Relaxed point defects in BaBe2N2 (I4/mcm)

Each is one defect in a periodic cell, named by the atoms that it adds and removes. Nearby atoms may have rearranged, and its site needn't be the most stable one. Unless it was free, the lattice is the bulk crystal's, which may come from another functional.

One N vacancy (Ba12Be24N23, charge +3), loosely relaxed in r2SCAN:
59
Lattice="8.4667 2.8222 -4.2171 -2.8222 8.4667 -4.2171 2.8222 8.4667 4.2171" pbc="T T T"
Ba 5.652 11.283 -6.292
Be 4.915 9.197 -4.263
N 6.573 9.41 -4.259
N 3.745 10.354 -4.263
Be 2.094 10.543 -4.258
Be 4.895 14.814 -4.262
N 6.571 15.042 -4.296
Be 7.737 16.206 -4.254
Be 7.663 4.845 -4.24
Be 3.544 6.363 -4.195
N 1.881 6.575 -4.152
N 7.52 6.604 -4.22
N -0.941 7.529 -4.203
N 4.706 7.529 -4.211
Be 0.741 7.752 -4.184
Be 6.349 7.78 -4.23
Be -0.686 9.178 -4.196
N 0.945 9.402 -4.217
Be 7.701 10.569 -4.224
Be 3.566 11.997 -4.223
N 1.844 12.186 -4.22
N 7.527 12.219 -4.208
N 4.687 13.164 -4.208
Be 6.348 13.377 -4.229
N 7.518 17.865 -4.244
Ba 2.869 2.79 -2.205
Ba 5.688 5.648 -2.218
Ba -0.046 5.682 -2.199
Ba 2.867 8.568 -2.232
Ba 5.623 11.276 -2.114
Ba 8.42 14.139 -2.147
Ba 5.642 16.883 -2.129
Ba 8.425 8.522 -2.012
Ba 0.043 11.245 -2.003
Ba 2.937 14.135 -1.968
N 6.551 7.506 -0.052
N 0.96 1.879 0.001
Be 0.493 3.317 0.015
Be 3.99 5.038 0.028
N 3.712 6.536 0.009
Be 2.209 6.805 -0.017
N 0.891 7.484 0.008
Be 4.932 7.751 0.001
Be 0.707 9.198 0.018
Be 6.346 9.173 0.008
N 4.682 9.372 0.049
N 1.87 10.332 0
N 7.511 10.335 0.012
Be 3.53 10.539 0.038
Be 9.181 10.546 0.011
Be 2.101 11.998 0.021
Be 7.725 12 -0.027
N 9.385 12.205 -0.035
N 0.943 13.168 -0.026
N 6.587 13.167 0.02
Be 0.709 14.832 -0.012
N 3.765 12.211 0.072
Be 4.936 13.37 0.055
Ba 2.842 8.496 2.2

One N vacancy (Ba12Be24N23, charge +1), loosely relaxed in r2SCAN:
59
Lattice="8.4667 2.8222 -4.2171 -2.8222 8.4667 -4.2171 2.8222 8.4667 4.2171" pbc="T T T"
Ba 5.651 11.303 -6.317
Be 7.728 4.908 -4.223
Be 3.546 6.366 -4.213
N 1.879 6.581 -4.202
N 7.541 6.6 -4.203
N 4.707 7.529 -4.207
Be 0.729 7.75 -4.213
Be 6.366 7.759 -4.21
Be -0.712 9.195 -4.224
Be 4.916 9.198 -4.237
N 0.939 9.406 -4.214
N 6.577 9.41 -4.23
N 3.747 10.354 -4.243
Be 2.09 10.563 -4.233
Be 7.735 10.558 -4.219
Be 3.545 12.011 -4.22
N 1.857 12.226 -4.216
N 7.535 12.216 -4.199
N 4.699 13.164 -4.211
Be 6.366 13.378 -4.207
Be 4.912 14.823 -4.232
N 6.58 15.04 -4.24
Be 7.741 16.204 -4.231
N 7.526 17.866 -4.208
Ba 2.832 2.797 -2.157
Ba 2.827 8.506 -2.152
Ba 5.654 5.627 -2.149
Ba -0.034 5.664 -2.15
Ba 8.436 8.492 -2.06
Ba 0.016 11.251 -2.063
Ba 5.633 11.272 -2.111
Ba 2.861 14.127 -2.072
Ba 8.464 14.122 -2.116
Ba 5.632 16.904 -2.118
N 0.953 1.903 -0.019
Be 0.651 3.476 0.008
Be 3.667 4.97 0.005
Be 2.145 6.487 -0.015
N 3.738 6.564 -0.011
N 0.935 7.501 -0.007
N 6.574 7.52 -0.018
Be 4.931 7.749 -0.005
Be 0.725 9.184 0.013
Be 6.368 9.187 0.003
N 4.702 9.389 0.017
N 1.882 10.338 0.018
N 7.533 10.354 0.004
Be 3.543 10.551 0.019
Be 9.196 10.56 0.014
Be 2.101 12.005 0.005
Be 7.74 12.015 -0.018
N 3.763 12.217 0.011
N 9.41 12.228 -0.005
N 0.942 13.168 -0.009
N 6.584 13.172 -0.013
Be 4.923 13.382 0.004
Be 0.718 14.836 -0.002
N 1.88 16.003 -0.015
Ba 2.819 8.465 2.147

One Ba vacancy (Ba11Be24N24, charge -2), loosely relaxed in r2SCAN:
59
Lattice="8.4667 2.8222 -4.2171 -2.8222 8.4667 -4.2171 2.8222 8.4667 4.2171" pbc="T T T"
N 7.509 17.845 -4.385
Be 7.774 4.868 -4.25
N 4.716 7.538 -4.258
Be 0.73 7.751 -4.28
Be -0.78 9.159 -4.267
N 6.587 15.026 -4.287
Be 7.742 16.197 -4.296
Be 3.562 6.376 -4.222
N 1.894 6.593 -4.243
N 7.529 6.562 -4.156
Be 4.957 9.24 -4.205
N 0.92 9.408 -4.177
Be 2.089 10.563 -4.16
Be 7.692 10.595 -4.222
Be 3.596 11.977 -4.186
N 1.89 12.22 -4.245
Be 6.34 13.333 -4.193
Be 4.931 14.838 -4.166
Be 6.372 7.731 -4.147
N 6.605 9.38 -4.058
N 3.739 10.331 -4.061
N 7.551 12.24 -4.052
N 4.691 13.192 -4.035
Ba 2.832 2.834 -2.104
Ba 5.755 5.523 -2.099
Ba -0.119 5.738 -2.13
Ba 2.849 8.465 -2.126
Ba 8.482 8.493 -2.115
Ba -0.131 11.171 -2.131
Ba 5.649 11.276 -2.128
Ba 2.8 14.098 -2.115
Ba 8.471 14.15 -2.114
Ba 5.747 17.015 -2.108
N 0.952 1.906 -0.199
N 9.388 12.241 -0.182
N 1.904 15.979 -0.184
Be 0.715 3.552 -0.063
Be 2.089 6.372 -0.069
N 3.77 6.576 -0.067
N 0.924 7.531 -0.115
N 1.883 10.356 -0.058
N 1.877 4.714 -0.027
Be 3.55 4.913 -0.025
N 6.597 7.536 0.021
Be 4.932 7.739 -0.026
Be 0.725 9.189 0.004
Be 6.387 9.198 0.043
N 4.718 9.408 -0.006
Be 3.551 10.568 -0.002
Be 9.247 10.597 -0.005
Be 2.085 12.019 -0.009
Be 7.747 12.014 -0.026
N 3.751 12.24 0.047
N 0.931 13.183 0.021
N 6.587 13.182 0.036
Be 4.916 13.397 0.02
Be 0.688 14.885 -0.034
N 7.55 10.356 0.102
Ba 2.827 8.441 2.111

One Be vacancy (Ba12Be23N24, charge -2), loosely relaxed in r2SCAN:
59
Lattice="8.4667 2.8222 -4.2171 -2.8222 8.4667 -4.2171 2.8222 8.4667 4.2171" pbc="T T T"
Ba 5.649 11.304 -6.392
Be 7.729 10.577 -4.258
N 6.605 3.758 -4.216
Be 7.851 5.021 -4.236
Be 3.524 6.376 -4.224
N 1.894 6.545 -4.197
N 7.295 6.562 -4.171
N -0.877 7.409 -4.158
N 4.599 7.596 -4.228
Be 6.246 7.742 -4.202
Be -0.721 9.055 -4.242
Be 4.881 9.236 -4.234
N 0.956 9.37 -4.206
N 6.556 9.417 -4.223
N 3.752 10.392 -4.211
Be 2.096 10.571 -4.199
Be 3.549 12.038 -4.209
N 1.885 12.244 -4.186
N 7.516 12.234 -4.218
N 4.696 13.197 -4.217
Be 6.365 13.392 -4.211
Be 4.919 14.859 -4.22
N 6.575 15.047 -4.211
Be 7.737 16.187 -4.228
N 7.551 17.855 -4.153
Be 0.749 7.668 -4.147
Ba -0.224 11.338 -2.351
Ba 8.51 8.311 -2.33
Ba 5.633 5.621 -2.163
Ba 2.829 8.509 -2.096
Ba 5.67 11.272 -2.093
Ba 2.818 14.145 -2.073
Ba 8.488 14.106 -2.082
Ba 5.621 16.945 -2.124
Ba 2.662 2.881 -1.89
Ba 0.054 5.397 -1.875
N 0.93 1.651 -0.088
N 0.933 7.553 -0.076
Be 2.072 11.986 -0.053
N 2.019 4.865 0.038
Be 3.623 5.034 0.017
Be 2.184 6.464 -0.03
N 3.853 6.694 -0.034
N 6.625 7.571 0.031
Be 4.985 7.809 -0.004
Be 0.712 9.22 -0.033
Be 6.415 9.234 0.005
N 4.753 9.457 -0.021
N 1.901 10.335 0.016
N 7.557 10.363 -0.006
Be 3.567 10.569 0.004
Be 9.205 10.553 -0.004
Be 7.758 12.008 0.014
N 3.754 12.222 -0.048
N 0.919 13.127 -0.038
N 6.594 13.176 -0.024
Be 4.923 13.365 0
Be 0.758 14.769 0.061
Ba 2.803 8.434 2.156

One interstitial Ba atom (Ba13Be24N24, charge +2), loosely relaxed in r2SCAN:
61
Lattice="8.4667 2.8222 -4.2171 -2.8222 8.4667 -4.2171 2.8222 8.4667 4.2171" pbc="T T T"
Ba 5.659 11.267 -6.374
Be 6.403 13.354 -4.458
Be 4.898 14.877 -4.476
N 4.721 13.181 -4.4
N 6.575 15.042 -4.414
Be 4.906 9.172 -4.257
Be 3.558 12.02 -4.255
Be 7.737 16.203 -4.273
Be 7.763 4.91 -4.168
N 7.534 6.58 -4.181
N 4.698 7.516 -4.219
Be 0.728 7.738 -4.166
Be 6.371 7.737 -4.176
Be -0.724 9.18 -4.219
N 0.947 9.403 -4.222
N 6.574 9.397 -4.207
N 3.766 10.356 -4.236
Be 2.099 10.58 -4.187
Be 7.737 10.574 -4.227
N 1.886 12.233 -4.204
N 7.523 12.234 -4.192
N 7.519 17.873 -4.215
Be 3.565 6.409 -3.95
N 1.888 6.573 -4.018
Ba 8.533 8.518 -2.17
Ba 0.011 11.271 -2.162
Ba 2.803 2.783 -2.061
Ba 5.643 5.619 -2.111
Ba -0.047 5.667 -2.064
Ba 2.781 8.529 -2.066
Ba 5.632 10.979 -2.115
Ba 5.663 14.105 -2.098
Ba 8.783 14.14 -2.104
Ba 2.522 14.153 -2.138
Ba 5.638 17.221 -2.123
Be 3.528 4.917 -0.061
Be 2.096 6.377 -0.054
N 0.944 1.88 0.022
Be 0.725 3.548 0.007
N 1.879 4.712 -0.048
N 3.753 6.587 -0.041
N 0.93 7.543 -0.032
N 6.588 7.522 -0.007
Be 4.913 7.744 -0.035
Be 0.721 9.198 0.005
Be 6.38 9.176 0.02
N 4.714 9.395 0.004
N 1.894 10.36 0.02
N 7.524 10.355 -0.012
Be 3.555 10.566 0.027
Be 9.194 10.589 -0.05
Be 2.113 12.027 -0.05
Be 7.727 12.02 0.033
N 3.767 12.23 -0.011
N 9.402 12.236 -0.024
N 0.933 13.174 -0.033
Be 0.707 14.84 0.026
N 1.882 15.988 0.001
N 6.563 13.181 0.21
Be 4.882 13.353 0.261
Ba 2.828 8.449 2.102

One interstitial Be atom (Ba12Be25N24, charge +2), loosely relaxed in r2SCAN:
61
Lattice="8.4667 2.8222 -4.2171 -2.8222 8.4667 -4.2171 2.8222 8.4667 4.2171" pbc="T T T"
Ba 5.657 11.315 -6.302
Be 3.598 6.422 -4.471
Be 0.74 7.723 -4.439
N 6.596 9.387 -4.304
Be 7.747 10.559 -4.271
N 7.523 12.23 -4.283
N 6.556 3.786 -4.214
Be 7.758 4.913 -4.169
N -0.914 7.493 -4.201
Be 6.384 7.74 -4.176
Be -0.706 9.165 -4.207
Be 4.927 9.183 -4.238
N 0.969 9.381 -4.233
N 3.795 10.392 -4.178
Be 2.117 10.591 -4.197
N 1.911 12.247 -4.199
N 7.497 17.859 -4.164
N 7.551 6.58 -4.102
N 4.708 7.527 -4.141
Be 3.565 12.036 -3.978
Be 4.866 14.892 -3.977
Be 7.713 16.196 -3.958
Be 6.42 13.341 -3.943
N 4.751 13.236 -3.546
N 6.52 15.006 -3.524
Ba 2.807 2.837 -2.123
Ba 0.002 5.64 -2.114
Ba 5.641 5.626 -2.121
Ba 2.792 8.465 -2.12
Ba 8.517 8.483 -2.121
Ba 5.641 11.03 -2.114
Ba -0.024 11.27 -2.099
Ba 2.552 14.149 -2.121
Be 5.639 14.133 -2.115
Ba 8.735 14.119 -2.1
Ba 5.634 17.2 -2.109
N 6.529 13.235 -0.667
N 4.755 15.003 -0.691
Be 4.863 13.341 -0.27
Be 7.723 12.035 -0.245
N 3.756 6.582 -0.131
N 6.589 7.534 -0.114
Be 4.914 7.748 -0.06
Be 0.726 9.19 -0.056
N 1.892 10.348 -0.095
N 7.498 10.394 -0.054
N 0.95 1.866 0.003
Be 0.735 3.54 0.018
N 1.894 4.699 -0.012
Be 3.542 4.917 -0.046
Be 2.1 6.37 -0.049
N 0.937 7.529 -0.023
Be 6.368 9.19 0
Be 3.544 10.561 0.018
Be 9.173 10.598 -0.005
Be 2.092 12.014 -0.025
N 0.885 13.146 0.042
Be 0.694 14.822 0.049
N 4.701 9.393 0.084
N 3.752 12.236 0.061
Ba 2.815 8.451 2.095
